Relaxed structures from a DFT study of CH3C(CH2)CH3 adsorbed on Mo(321)

They can include metastable forms and reference structures, such as a clean host or a free molecule. Learned potentials proposed many of the starting structures, and made any amorphous part.

A slab (C4H8Mo66), relaxed in rev-vdW-DF2 with the first 30 atoms held:
78
Lattice="9.9571 0 0 -1.9914 11.1768 0 0 0 25" pbc="T T F"
Mo 0 0 6
Mo 7.966 1.863 6
Mo 5.974 3.726 6
Mo 3.983 5.588 6
Mo 1.991 7.451 6
Mo 0 9.314 6
Mo 2.987 0.532 6.841
Mo 0.996 2.395 6.841
Mo 8.961 4.258 6.841
Mo 6.97 6.121 6.841
Mo 4.978 7.983 6.841
Mo 2.987 9.846 6.841
Mo 5.974 1.065 7.683
Mo 3.983 2.927 7.683
Mo 1.991 4.79 7.683
Mo 0 6.653 7.683
Mo 7.966 8.516 7.683
Mo 5.974 10.379 7.683
Mo 8.961 1.597 8.525
Mo 6.97 3.46 8.525
Mo 4.978 5.322 8.525
Mo 2.987 7.185 8.525
Mo 0.996 9.048 8.525
Mo -0.996 10.911 8.525
Mo 3.983 0.266 9.366
Mo 1.991 2.129 9.366
Mo 0 3.992 9.366
Mo 7.966 5.854 9.366
Mo 5.974 7.717 9.366
Mo 3.983 9.58 9.366
Mo 6.985 0.8 10.211
Mo 4.998 2.663 10.215
Mo 3.01 4.524 10.218
Mo 1.019 6.384 10.219
Mo -0.978 8.245 10.221
Mo 6.986 10.104 10.215
Mo 0.038 1.303 11.066
Mo 8.002 3.166 11.067
Mo 6.016 5.032 11.071
Mo 4.027 6.897 11.069
Mo 2.019 8.761 11.064
Mo 0.036 10.617 11.07
Mo 4.979 9.314 11.843
Mo 4.99 0.005 11.87
Mo 3.023 1.85 11.903
Mo 1.029 3.708 11.903
Mo -0.961 5.573 11.907
Mo 7.003 7.444 11.92
Mo 7.969 0.491 12.762
Mo 5.987 2.358 12.777
Mo 4.003 4.24 12.774
Mo 2.014 6.105 12.769
Mo 0.017 7.963 12.784
Mo 7.965 9.82 12.789
Mo 2.986 8.559 13.44
Mo 0.96 1.09 13.473
Mo 8.925 2.942 13.47
Mo 6.942 4.811 13.48
Mo 4.963 6.699 13.481
Mo 0.979 10.421 13.474
Mo 3.976 1.563 14.231
Mo 1.956 3.432 14.217
Mo -0.029 5.295 14.229
Mo 7.973 7.128 14.259
Mo 5.961 9.014 14.308
Mo 3.998 10.887 14.3
C 5.152 10.117 16.16
H 5.496 11.146 16.376
C 6.144 9.057 16.496
H 7.871 10.398 16.48
H 4.14 9.917 16.571
H 4.646 7.488 16.776
H 8.232 8.749 17.04
C 7.47 9.547 17.052
H 6.299 7.005 17.21
C 5.587 7.845 17.223
H 7.345 9.869 18.105
H 5.384 8.098 18.283

A slab (C4H8Mo66), relaxed in rev-vdW-DF2 with the first 30 atoms held:
78
Lattice="9.9571 0 0 -1.9914 11.1768 0 0 0 25" pbc="T T F"
Mo 0 0 6
Mo 7.966 1.863 6
Mo 5.974 3.726 6
Mo 3.983 5.588 6
Mo 1.991 7.451 6
Mo 0 9.314 6
Mo 2.987 0.532 6.841
Mo 0.996 2.395 6.841
Mo 8.961 4.258 6.841
Mo 6.97 6.121 6.841
Mo 4.978 7.983 6.841
Mo 2.987 9.846 6.841
Mo 5.974 1.065 7.683
Mo 3.983 2.927 7.683
Mo 1.991 4.79 7.683
Mo 0 6.653 7.683
Mo 7.966 8.516 7.683
Mo 5.974 10.379 7.683
Mo 8.961 1.597 8.525
Mo 6.97 3.46 8.525
Mo 4.978 5.322 8.525
Mo 2.987 7.185 8.525
Mo 0.996 9.048 8.525
Mo -0.996 10.911 8.525
Mo 3.983 0.266 9.366
Mo 1.991 2.129 9.366
Mo 0 3.992 9.366
Mo 7.966 5.854 9.366
Mo 5.974 7.717 9.366
Mo 3.983 9.58 9.366
Mo 6.984 0.8 10.211
Mo 4.998 2.663 10.215
Mo 3.01 4.523 10.218
Mo 1.019 6.384 10.219
Mo -0.978 8.245 10.22
Mo 6.986 10.104 10.215
Mo 0.038 1.303 11.066
Mo 8.002 3.166 11.067
Mo 6.016 5.032 11.071
Mo 4.026 6.897 11.069
Mo 2.019 8.761 11.064
Mo 0.036 10.617 11.07
Mo 4.978 9.313 11.843
Mo 4.99 0.005 11.87
Mo 3.023 1.85 11.903
Mo 1.029 3.708 11.903
Mo -0.961 5.573 11.907
Mo 7.003 7.444 11.919
Mo 7.97 0.491 12.762
Mo 5.987 2.358 12.777
Mo 4.003 4.24 12.774
Mo 2.014 6.104 12.769
Mo 0.017 7.963 12.785
Mo 7.965 9.821 12.789
Mo 2.985 8.559 13.438
Mo 0.96 1.09 13.473
Mo 8.925 2.942 13.47
Mo 6.942 4.812 13.48
Mo 4.963 6.698 13.481
Mo 0.979 10.421 13.474
Mo 3.976 1.563 14.231
Mo 1.956 3.432 14.217
Mo -0.029 5.295 14.229
Mo 7.972 7.128 14.259
Mo 5.959 9.013 14.307
Mo 3.997 10.887 14.3
C 5.145 10.111 16.16
H 5.496 11.137 16.383
C 6.126 9.042 16.497
H 7.866 10.366 16.499
H 4.129 9.918 16.563
H 4.61 7.487 16.761
H 8.207 8.712 17.054
C 7.453 9.517 17.064
H 6.259 6.981 17.193
C 5.555 7.829 17.212
H 7.324 9.835 18.118
H 5.354 8.075 18.274

A slab (C4H8Mo66), relaxed in rev-vdW-DF2 with the first 30 atoms held:
78
Lattice="9.9571 0 0 -1.9914 11.1768 0 0 0 25" pbc="T T F"
Mo 0 0 6
Mo 7.966 1.863 6
Mo 5.974 3.726 6
Mo 3.983 5.588 6
Mo 1.991 7.451 6
Mo 0 9.314 6
Mo 2.987 0.532 6.841
Mo 0.996 2.395 6.841
Mo 8.961 4.258 6.841
Mo 6.97 6.121 6.841
Mo 4.978 7.983 6.841
Mo 2.987 9.846 6.841
Mo 5.974 1.065 7.683
Mo 3.983 2.927 7.683
Mo 1.991 4.79 7.683
Mo 0 6.653 7.683
Mo 7.966 8.516 7.683
Mo 5.974 10.379 7.683
Mo 8.961 1.597 8.525
Mo 6.97 3.46 8.525
Mo 4.978 5.322 8.525
Mo 2.987 7.185 8.525
Mo 0.996 9.048 8.525
Mo -0.996 10.911 8.525
Mo 3.983 0.266 9.366
Mo 1.991 2.129 9.366
Mo 0 3.992 9.366
Mo 7.966 5.854 9.366
Mo 5.974 7.717 9.366
Mo 3.983 9.58 9.366
Mo 6.992 0.792 10.21
Mo 4.99 2.657 10.231
Mo 3.006 4.503 10.225
Mo 1.022 6.377 10.221
Mo -0.971 8.243 10.206
Mo 6.989 10.111 10.211
Mo 0.043 1.314 11.07
Mo 8.004 3.173 11.07
Mo 6.004 5.024 11.073
Mo 4.025 6.878 11.074
Mo 2.028 8.756 11.064
Mo 0.04 10.622 11.065
Mo 3.017 1.842 11.913
Mo 1.037 3.706 11.895
Mo -0.961 5.576 11.893
Mo 7.011 7.423 11.909
Mo 5.016 9.301 11.889
Mo 3.024 11.136 11.894
Mo 2.003 6.105 12.745
Mo 8.003 9.837 12.747
Mo 8.005 0.521 12.772
Mo 6.009 2.323 12.75
Mo 0.017 7.975 12.778
Mo 4.016 4.261 12.857
Mo 0.987 1.111 13.5
Mo 8.942 2.942 13.486
Mo 6.933 4.745 13.509
Mo 4.968 6.726 13.505
Mo 2.952 8.528 13.485
Mo 0.979 10.407 13.495
Mo -0.074 5.322 14.186
Mo 7.947 7.198 14.219
Mo 5.963 9.044 14.217
Mo 3.965 10.835 14.227
Mo 4.04 1.496 14.253
Mo 1.992 3.414 14.288
C 4.945 4.903 14.938
H 5.965 4.577 15.345
H 4.791 5.919 15.436
C 3.899 3.945 15.529
H 5.338 2.267 15.828
H 1.694 4.371 16.043
H 2.81 5.735 16.186
C 2.799 4.642 16.311
C 4.551 2.857 16.381
H 3.814 2.172 16.837
H 5.142 3.299 17.208
H 2.825 4.377 17.38

A slab (C4H8Mo66), relaxed in rev-vdW-DF2 with the first 30 atoms held:
78
Lattice="9.9571 0 0 -1.9914 11.1768 0 0 0 25" pbc="T T F"
Mo 0 0 6
Mo 7.966 1.863 6
Mo 5.974 3.726 6
Mo 3.983 5.588 6
Mo 1.991 7.451 6
Mo 0 9.314 6
Mo 2.987 0.532 6.841
Mo 0.996 2.395 6.841
Mo 8.961 4.258 6.841
Mo 6.97 6.121 6.841
Mo 4.978 7.983 6.841
Mo 2.987 9.846 6.841
Mo 5.974 1.065 7.683
Mo 3.983 2.927 7.683
Mo 1.991 4.79 7.683
Mo 0 6.653 7.683
Mo 7.966 8.516 7.683
Mo 5.974 10.379 7.683
Mo 8.961 1.597 8.525
Mo 6.97 3.46 8.525
Mo 4.978 5.322 8.525
Mo 2.987 7.185 8.525
Mo 0.996 9.048 8.525
Mo -0.996 10.911 8.525
Mo 3.983 0.266 9.366
Mo 1.991 2.129 9.366
Mo 0 3.992 9.366
Mo 7.966 5.854 9.366
Mo 5.974 7.717 9.366
Mo 3.983 9.58 9.366
Mo 6.989 0.799 10.212
Mo 5.001 2.658 10.218
Mo 3.009 4.52 10.219
Mo 1.019 6.382 10.22
Mo -0.977 8.239 10.22
Mo 6.989 10.103 10.215
Mo 0.038 1.303 11.066
Mo 8.007 3.165 11.07
Mo 6.018 5.033 11.07
Mo 4.027 6.895 11.071
Mo 2.023 8.757 11.066
Mo 0.043 10.615 11.07
Mo 4.985 9.307 11.838
Mo 3.024 1.844 11.903
Mo 1.031 3.707 11.904
Mo -0.957 5.571 11.911
Mo 7.002 7.442 11.915
Mo 3.019 11.169 11.903
Mo 7.976 0.485 12.768
Mo 6.002 2.377 12.773
Mo 4.006 4.242 12.769
Mo 2.015 6.108 12.772
Mo 0.006 7.96 12.791
Mo 7.978 9.824 12.77
Mo 0.964 1.083 13.473
Mo 8.934 2.944 13.48
Mo 6.949 4.824 13.479
Mo 4.963 6.689 13.47
Mo 2.991 8.559 13.455
Mo 0.964 10.406 13.478
Mo 3.961 1.57 14.225
Mo 1.972 3.427 14.22
Mo -0.014 5.284 14.232
Mo 3.974 10.905 14.247
Mo 7.929 7.168 14.3
Mo 5.985 9.027 14.322
C 7.111 8.296 16.178
H 7.491 11.017 16.335
H 8.151 8.625 16.37
C 6.086 9.35 16.482
H 6.894 7.317 16.646
H 7.871 0.298 16.924
H 4.481 7.927 16.917
C 6.645 10.681 16.954
C 4.894 8.875 17.296
H 4.08 9.619 17.287
H 7 10.597 18.002
H 5.188 8.718 18.353

A slab (C4H8Mo66), relaxed in rev-vdW-DF2 with the first 30 atoms held:
78
Lattice="9.9571 0 0 -1.9914 11.1768 0 0 0 25" pbc="T T F"
Mo 0 0 6
Mo 7.966 1.863 6
Mo 5.974 3.726 6
Mo 3.983 5.588 6
Mo 1.991 7.451 6
Mo 0 9.314 6
Mo 2.987 0.532 6.841
Mo 0.996 2.395 6.841
Mo 8.961 4.258 6.841
Mo 6.97 6.121 6.841
Mo 4.978 7.983 6.841
Mo 2.987 9.846 6.841
Mo 5.974 1.065 7.683
Mo 3.983 2.927 7.683
Mo 1.991 4.79 7.683
Mo 0 6.653 7.683
Mo 7.966 8.516 7.683
Mo 5.974 10.379 7.683
Mo 8.961 1.597 8.525
Mo 6.97 3.46 8.525
Mo 4.978 5.322 8.525
Mo 2.987 7.185 8.525
Mo 0.996 9.048 8.525
Mo -0.996 10.911 8.525
Mo 3.983 0.266 9.366
Mo 1.991 2.129 9.366
Mo 0 3.992 9.366
Mo 7.966 5.854 9.366
Mo 5.974 7.717 9.366
Mo 3.983 9.58 9.366
Mo 6.993 0.788 10.209
Mo 4.999 2.657 10.218
Mo 3.015 4.518 10.225
Mo 1.013 6.376 10.219
Mo -0.968 8.24 10.214
Mo 6.994 10.101 10.211
Mo 4.008 6.89 11.039
Mo 0.04 1.303 11.064
Mo 8.004 3.175 11.064
Mo 6.007 5.047 11.087
Mo 2.041 8.751 11.077
Mo 0.044 10.617 11.072
Mo 3.024 1.835 11.9
Mo 1.033 3.698 11.904
Mo -0.954 5.578 11.922
Mo 7.014 7.439 11.903
Mo 5.013 9.282 11.907
Mo 3.031 11.156 11.899
Mo 7.995 0.521 12.761
Mo 5.997 2.379 12.77
Mo 4.012 4.248 12.767
Mo 2.03 6.098 12.762
Mo 0.061 7.969 12.775
Mo 7.998 9.813 12.77
Mo 0.957 1.07 13.483
Mo 8.935 2.939 13.481
Mo 6.971 4.746 13.492
Mo 2.99 8.538 13.478
Mo 0.969 10.407 13.487
Mo 5.008 6.659 13.602
Mo 3.955 1.552 14.215
Mo 1.965 3.421 14.21
Mo -0.01 5.305 14.233
Mo 7.946 7.146 14.236
Mo 5.936 9.15 14.245
Mo 3.977 10.91 14.235
C 5.989 7.252 15.644
H 6.44 4.537 15.749
C 4.958 6.184 15.799
H 4.768 4.042 16.115
H 6.987 6.931 16.104
H 5.672 8.2 16.175
C 5.5 4.851 16.267
H 2.883 5.857 16.337
H 3.33 7.573 16.251
C 3.695 6.573 16.544
H 5.768 4.89 17.344
H 3.873 6.583 17.639
